Relaxed structures from a DFT study of HCO adsorbed on Mo(110) precovered with 5.3 Br per nm²

They can include metastable forms and reference structures, such as a clean host or a free molecule. Learned potentials proposed many of the starting structures, and made any amorphous part.

A slab (Br6CHMo64O), relaxed in rev-vdW-DF2 with the first 32 atoms held:
73
Lattice="10.9074 0 0 -3.6358 10.2836 0 0 0 22.5" pbc="T T F"
Mo 0 0 6
Mo 2.727 0 6
Mo 5.454 0 6
Mo 8.181 0 6
Mo -0.909 2.571 6
Mo 1.818 2.571 6
Mo 4.545 2.571 6
Mo 7.272 2.571 6
Mo -1.818 5.142 6
Mo 0.909 5.142 6
Mo 3.636 5.142 6
Mo 6.363 5.142 6
Mo -2.727 7.713 6
Mo 0 7.713 6
Mo 2.727 7.713 6
Mo 5.454 7.713 6
Mo 0.909 1.285 8.226
Mo 3.636 1.285 8.226
Mo 6.363 1.285 8.226
Mo 9.089 1.285 8.226
Mo 0 3.856 8.226
Mo 2.727 3.856 8.226
Mo 5.454 3.856 8.226
Mo 8.181 3.856 8.226
Mo -0.909 6.427 8.226
Mo 1.818 6.427 8.226
Mo 4.545 6.427 8.226
Mo 7.272 6.427 8.226
Mo -1.818 8.998 8.226
Mo 0.909 8.998 8.226
Mo 3.636 8.998 8.226
Mo 6.363 8.998 8.226
Mo 8.179 0.017 10.441
Mo 4.534 2.567 10.448
Mo 0.892 5.138 10.441
Mo -2.726 7.724 10.448
Mo -0.894 10.273 10.403
Mo 10.901 0.008 10.477
Mo -0.899 2.564 10.454
Mo 1.808 2.574 10.478
Mo 7.269 2.575 10.478
Mo 3.639 5.14 10.485
Mo 6.374 5.134 10.459
Mo 9.085 5.143 10.478
Mo 0.015 7.708 10.484
Mo 2.733 7.708 10.469
Mo 5.457 7.71 10.485
Mo 1.827 10.271 10.484
Mo 1.002 1.22 12.531
Mo 6.335 1.341 12.578
Mo 8.214 3.833 12.559
Mo 2.693 3.877 12.586
Mo -0.971 6.435 12.578
Mo 4.521 6.444 12.618
Mo 6.332 9.024 12.586
Mo 0.827 9.056 12.601
Mo 3.691 1.267 12.652
Mo 9.073 1.274 12.721
Mo 0.005 3.875 12.721
Mo 5.422 3.863 12.732
Mo 1.794 6.31 12.718
Mo 7.255 6.455 12.733
Mo -1.782 8.953 12.652
Mo 3.738 9.06 12.718
O 2.104 8.153 14.019
C 3.255 7.339 14.134
Br -0.142 2.029 14.719
Br 7.434 0.552 14.821
Br 3.761 2.908 14.786
Br 7.073 4.64 14.765
Br 0.14 5.662 14.821
Br 7.601 8.339 14.786
H 3.488 7.174 15.2

A slab (Br6CHMo64O), relaxed in rev-vdW-DF2 with the first 32 atoms held:
73
Lattice="10.9074 0 0 -3.6358 10.2836 0 0 0 22.5" pbc="T T F"
Mo 0 0 6
Mo 2.727 0 6
Mo 5.454 0 6
Mo 8.181 0 6
Mo -0.909 2.571 6
Mo 1.818 2.571 6
Mo 4.545 2.571 6
Mo 7.272 2.571 6
Mo -1.818 5.142 6
Mo 0.909 5.142 6
Mo 3.636 5.142 6
Mo 6.363 5.142 6
Mo -2.727 7.713 6
Mo 0 7.713 6
Mo 2.727 7.713 6
Mo 5.454 7.713 6
Mo 0.909 1.285 8.226
Mo 3.636 1.285 8.226
Mo 6.363 1.285 8.226
Mo 9.089 1.285 8.226
Mo 0 3.856 8.226
Mo 2.727 3.856 8.226
Mo 5.454 3.856 8.226
Mo 8.181 3.856 8.226
Mo -0.909 6.427 8.226
Mo 1.818 6.427 8.226
Mo 4.545 6.427 8.226
Mo 7.272 6.427 8.226
Mo -1.818 8.998 8.226
Mo 0.909 8.998 8.226
Mo 3.636 8.998 8.226
Mo 6.363 8.998 8.226
Mo 7.294 2.579 10.429
Mo 3.646 5.149 10.442
Mo -0.022 7.682 10.413
Mo 5.428 7.73 10.417
Mo 7.274 10.27 10.449
Mo 5.44 0.014 10.467
Mo 8.163 0.003 10.476
Mo -0.9 2.572 10.478
Mo 1.818 2.57 10.461
Mo 4.556 2.556 10.509
Mo 0.91 5.134 10.477
Mo 6.367 5.142 10.472
Mo 9.075 5.143 10.455
Mo 2.709 7.726 10.478
Mo 8.18 7.703 10.474
Mo -0.898 10.276 10.494
Mo 7.184 6.501 12.532
Mo 3.654 1.271 12.648
Mo 9.152 1.27 12.575
Mo -0.024 3.88 12.554
Mo 5.5 3.875 12.564
Mo 1.873 6.382 12.578
Mo 4.482 6.453 12.645
Mo -1.786 8.983 12.598
Mo 3.633 9.03 12.605
Mo 6.331 9.048 12.644
Mo 0.949 1.253 12.722
Mo 6.463 1.372 12.747
Mo 8.16 3.834 12.73
Mo 2.763 3.861 12.715
Mo -0.928 6.437 12.722
Mo 0.831 8.851 12.704
C 2.039 9.97 14.074
O 5.038 0.954 14.209
Br 8.314 5.672 14.719
Br 8.12 2.058 14.837
Br 1.139 3.059 14.752
Br 4.427 4.802 14.78
Br 0.715 7.096 14.808
Br -3.084 9.664 14.788
H 2.446 9.654 15.053

A slab (Br6CHMo64O), relaxed in rev-vdW-DF2 with the first 32 atoms held:
73
Lattice="10.9074 0 0 -3.6358 10.2836 0 0 0 22.5" pbc="T T F"
Mo 0 0 6
Mo 2.727 0 6
Mo 5.454 0 6
Mo 8.181 0 6
Mo -0.909 2.571 6
Mo 1.818 2.571 6
Mo 4.545 2.571 6
Mo 7.272 2.571 6
Mo -1.818 5.142 6
Mo 0.909 5.142 6
Mo 3.636 5.142 6
Mo 6.363 5.142 6
Mo -2.727 7.713 6
Mo 0 7.713 6
Mo 2.727 7.713 6
Mo 5.454 7.713 6
Mo 0.909 1.285 8.226
Mo 3.636 1.285 8.226
Mo 6.363 1.285 8.226
Mo 9.089 1.285 8.226
Mo 0 3.856 8.226
Mo 2.727 3.856 8.226
Mo 5.454 3.856 8.226
Mo 8.181 3.856 8.226
Mo -0.909 6.427 8.226
Mo 1.818 6.427 8.226
Mo 4.545 6.427 8.226
Mo 7.272 6.427 8.226
Mo -1.818 8.998 8.226
Mo 0.909 8.998 8.226
Mo 3.636 8.998 8.226
Mo 6.363 8.998 8.226
Mo 2.738 -0.001 10.435
Mo 8.178 0.015 10.438
Mo 4.539 2.578 10.402
Mo 8.17 7.721 10.447
Mo 0.002 0.003 10.476
Mo -0.892 2.559 10.454
Mo 1.817 2.58 10.468
Mo 7.28 2.568 10.479
Mo 0.89 5.139 10.454
Mo 3.624 5.137 10.468
Mo 6.368 5.13 10.45
Mo 9.083 5.141 10.481
Mo 0.003 7.707 10.498
Mo 2.725 7.712 10.483
Mo 5.458 7.71 10.475
Mo 1.826 10.279 10.495
Mo 0.962 1.282 12.544
Mo 3.634 1.273 12.648
Mo 6.285 1.373 12.567
Mo 2.809 3.804 12.571
Mo 8.229 3.826 12.575
Mo -0.995 6.444 12.595
Mo 4.503 6.427 12.613
Mo 0.889 8.985 12.61
Mo 6.331 9.031 12.568
Mo 9.077 1.287 12.725
Mo 0.019 3.895 12.72
Mo 5.427 3.911 12.652
Mo 1.776 6.27 12.728
Mo 7.248 6.428 12.732
Mo -1.78 8.973 12.716
Mo 3.751 9.066 12.707
O 2.161 8.107 14.045
C 3.306 7.306 14.131
Br 7.423 0.563 14.791
Br -0.155 2.039 14.756
Br 6.958 4.54 14.766
Br 0.132 5.666 14.825
Br 7.428 8.221 14.778
Br -0.299 10.063 14.809
H 3.558 7.132 15.193

A slab (Br6CHMo64O), relaxed in rev-vdW-DF2 with the first 32 atoms held:
73
Lattice="10.9074 0 0 -3.6358 10.2836 0 0 0 22.5" pbc="T T F"
Mo 0 0 6
Mo 2.727 0 6
Mo 5.454 0 6
Mo 8.181 0 6
Mo -0.909 2.571 6
Mo 1.818 2.571 6
Mo 4.545 2.571 6
Mo 7.272 2.571 6
Mo -1.818 5.142 6
Mo 0.909 5.142 6
Mo 3.636 5.142 6
Mo 6.363 5.142 6
Mo -2.727 7.713 6
Mo 0 7.713 6
Mo 2.727 7.713 6
Mo 5.454 7.713 6
Mo 0.909 1.285 8.226
Mo 3.636 1.285 8.226
Mo 6.363 1.285 8.226
Mo 9.089 1.285 8.226
Mo 0 3.856 8.226
Mo 2.727 3.856 8.226
Mo 5.454 3.856 8.226
Mo 8.181 3.856 8.226
Mo -0.909 6.427 8.226
Mo 1.818 6.427 8.226
Mo 4.545 6.427 8.226
Mo 7.272 6.427 8.226
Mo -1.818 8.998 8.226
Mo 0.909 8.998 8.226
Mo 3.636 8.998 8.226
Mo 6.363 8.998 8.226
Mo 7.291 2.588 10.445
Mo 0.923 5.142 10.442
Mo 3.635 5.147 10.401
Mo -0.03 7.692 10.421
Mo 8.167 7.731 10.447
Mo 0.003 0.005 10.476
Mo 5.449 0.02 10.476
Mo -0.907 2.574 10.468
Mo 1.832 2.573 10.457
Mo 4.538 2.557 10.48
Mo 6.363 5.145 10.467
Mo 9.07 5.127 10.457
Mo 2.699 7.718 10.485
Mo 5.439 7.716 10.462
Mo -0.899 10.276 10.497
Mo 4.549 10.261 10.452
Mo 5.45 3.954 12.546
Mo 0.971 1.264 12.648
Mo 6.442 1.286 12.646
Mo 9.042 1.334 12.604
Mo -0.039 3.841 12.563
Mo 2.706 3.875 12.621
Mo 1.891 6.333 12.614
Mo 7.338 6.399 12.597
Mo -0.941 6.468 12.585
Mo 4.489 6.491 12.618
Mo -1.814 8.969 12.622
Mo 3.671 1.306 12.728
Mo 8.174 3.862 12.736
Mo 0.83 8.924 12.704
Mo 6.316 9.002 12.706
Mo 3.58 9.082 12.659
C 1.978 10.007 14.147
O 5.184 1.071 14.249
Br 0.544 7.099 14.737
Br 2.492 2.519 14.835
Br 9.629 2.854 14.768
Br 6.696 4.869 14.762
Br 4.746 8.025 14.787
Br -3.015 9.748 14.785
H 2.316 9.66 15.138

A slab (Br6CHMo64O), relaxed in rev-vdW-DF2 with the first 32 atoms held:
73
Lattice="10.9074 0 0 -3.6358 10.2836 0 0 0 22.5" pbc="T T F"
Mo 0 0 6
Mo 2.727 0 6
Mo 5.454 0 6
Mo 8.181 0 6
Mo -0.909 2.571 6
Mo 1.818 2.571 6
Mo 4.545 2.571 6
Mo 7.272 2.571 6
Mo -1.818 5.142 6
Mo 0.909 5.142 6
Mo 3.636 5.142 6
Mo 6.363 5.142 6
Mo -2.727 7.713 6
Mo 0 7.713 6
Mo 2.727 7.713 6
Mo 5.454 7.713 6
Mo 0.909 1.285 8.226
Mo 3.636 1.285 8.226
Mo 6.363 1.285 8.226
Mo 9.089 1.285 8.226
Mo 0 3.856 8.226
Mo 2.727 3.856 8.226
Mo 5.454 3.856 8.226
Mo 8.181 3.856 8.226
Mo -0.909 6.427 8.226
Mo 1.818 6.427 8.226
Mo 4.545 6.427 8.226
Mo 7.272 6.427 8.226
Mo -1.818 8.998 8.226
Mo 0.909 8.998 8.226
Mo 3.636 8.998 8.226
Mo 6.363 8.998 8.226
Mo 7.291 2.567 10.436
Mo -0.018 7.681 10.365
Mo 2.722 0 10.488
Mo -0.902 2.573 10.478
Mo 1.807 2.577 10.451
Mo 4.55 2.561 10.498
Mo 0.921 5.137 10.469
Mo 3.649 5.135 10.456
Mo 6.358 5.15 10.472
Mo 9.079 5.145 10.452
Mo 2.728 7.702 10.487
Mo 5.434 7.73 10.467
Mo 8.169 7.718 10.475
Mo -3.623 10.276 10.452
Mo 1.808 10.282 10.462
Mo 4.535 10.278 10.49
Mo 3.625 1.325 12.623
Mo 9.147 1.264 12.561
Mo -0.013 3.891 12.559
Mo 5.52 3.873 12.552
Mo 1.765 6.456 12.561
Mo 7.231 6.451 12.555
Mo -1.733 8.942 12.573
Mo 0.889 8.906 12.642
Mo 3.57 9.071 12.649
Mo 0.951 1.279 12.735
Mo 8.162 3.846 12.738
Mo 2.756 3.853 12.72
Mo -0.903 6.408 12.654
Mo 4.518 6.456 12.732
Mo 6.34 9.016 12.722
Mo 6.41 1.334 12.772
O 4.95 1.009 14.241
C 1.85 9.977 14.175
Br 8.073 2.06 14.809
Br 1.052 3.115 14.788
Br 4.409 4.582 14.779
Br 8.51 5.731 14.753
Br 4.779 8.198 14.811
Br -2.846 9.752 14.767
H 2.262 9.694 15.157

A slab (Br6Mo64), relaxed in rev-vdW-DF2 with the first 32 atoms held:
70
Lattice="10.9074 0 0 -3.6358 10.2836 0 0 0 22.5" pbc="T T F"
Mo 0 0 6
Mo 2.727 0 6
Mo 5.454 0 6
Mo 8.181 0 6
Mo -0.909 2.571 6
Mo 1.818 2.571 6
Mo 4.545 2.571 6
Mo 7.272 2.571 6
Mo -1.818 5.142 6
Mo 0.909 5.142 6
Mo 3.636 5.142 6
Mo 6.363 5.142 6
Mo -2.727 7.713 6
Mo 0 7.713 6
Mo 2.727 7.713 6
Mo 5.454 7.713 6
Mo 0.909 1.285 8.226
Mo 3.636 1.285 8.226
Mo 6.363 1.285 8.226
Mo 9.089 1.285 8.226
Mo 0 3.856 8.226
Mo 2.727 3.856 8.226
Mo 5.454 3.856 8.226
Mo 8.181 3.856 8.226
Mo -0.909 6.427 8.226
Mo 1.818 6.427 8.226
Mo 4.545 6.427 8.226
Mo 7.272 6.427 8.226
Mo -1.818 8.998 8.226
Mo 0.909 8.998 8.226
Mo 3.636 8.998 8.226
Mo 6.363 8.998 8.226
Mo 2.741 7.703 10.431
Mo -0.898 10.276 10.409
Mo 8.169 0 10.456
Mo 10.898 0.006 10.481
Mo -0.898 2.563 10.455
Mo 1.809 2.578 10.481
Mo 4.533 2.568 10.454
Mo 7.272 2.569 10.482
Mo -1.816 5.142 10.482
Mo 3.649 5.144 10.476
Mo 6.376 5.132 10.469
Mo 0.905 5.153 10.456
Mo -2.728 7.725 10.454
Mo 0.007 7.718 10.47
Mo 5.456 7.7 10.476
Mo 1.815 10.275 10.47
Mo 0.992 1.227 12.544
Mo 6.325 1.305 12.587
Mo 8.228 3.823 12.576
Mo 2.707 3.907 12.587
Mo -0.94 6.456 12.587
Mo 4.479 6.474 12.592
Mo 0.868 9.027 12.552
Mo 6.308 9 12.587
Mo 3.684 1.281 12.651
Mo 9.079 1.276 12.733
Mo 0.005 3.869 12.733
Mo 5.451 3.853 12.72
Mo 1.844 6.39 12.657
Mo 7.274 6.431 12.72
Mo -1.798 8.955 12.651
Mo 3.679 8.986 12.657
Br -0.167 2.046 14.739
Br 7.396 0.346 14.785
Br 3.767 2.905 14.779
Br 7.068 4.643 14.764
Br 0.321 5.767 14.785
Br 7.606 8.335 14.779
